Relaxed structures: NiHI

A uniaxial stress strained NiHI along [0001]. Positive strain is tensile. Indices refer to the conventional cell of the ordered crystal (P63/mmc). The atoms and the rest of the lattice relaxed, so that the only stress is the imposed one.

NiHI (P63/mmc), -1.5% uniaxial strain along [0001], relaxed in PBE (VASP):
{"group": "P6_3/mmc", "cell": {"a": 4.412, "c": 6.36}, "sites": [["H", "2a", 0, 0, 0], ["I", "2d", "1/3", "2/3", 0.75], ["Ni", "2b", 0, 0, 0.25]]}

NiHI (P63/mmc), -0.75% uniaxial strain along [0001], relaxed in PBE (VASP):
{"group": "P6_3/mmc", "cell": {"a": 4.408, "c": 6.409}, "sites": [["H", "2a", 0, 0, 0], ["I", "2d", "1/3", "2/3", 0.75], ["Ni", "2b", 0, 0, 0.25]]}

NiHI (P63/mmc), +0.75% uniaxial strain along [0001], relaxed in PBE (VASP):
{"group": "P6_3/mmc", "cell": {"a": 4.399, "c": 6.506}, "sites": [["H", "2a", 0, 0, 0], ["I", "2d", "1/3", "2/3", 0.75], ["Ni", "2b", 0, 0, 0.25]]}

NiHI (P63/mmc), +1.5% uniaxial strain along [0001], relaxed in PBE (VASP):
{"group": "P6_3/mmc", "cell": {"a": 4.395, "c": 6.554}, "sites": [["H", "2a", 0, 0, 0], ["I", "2d", "1/3", "2/3", 0.75], ["Ni", "2b", 0, 0, 0.25]]}

NiHI (P63/mmc), +1.5% uniaxial strain along [0001], other dimensions held, relaxed in PBE (VASP):
{"group": "P6_3/mmc", "cell": {"a": 4.403, "c": 6.554}, "sites": [["H", "2a", 0, 0, 0], ["I", "2d", "1/3", "2/3", 0.75], ["Ni", "2b", 0, 0, 0.25]]}
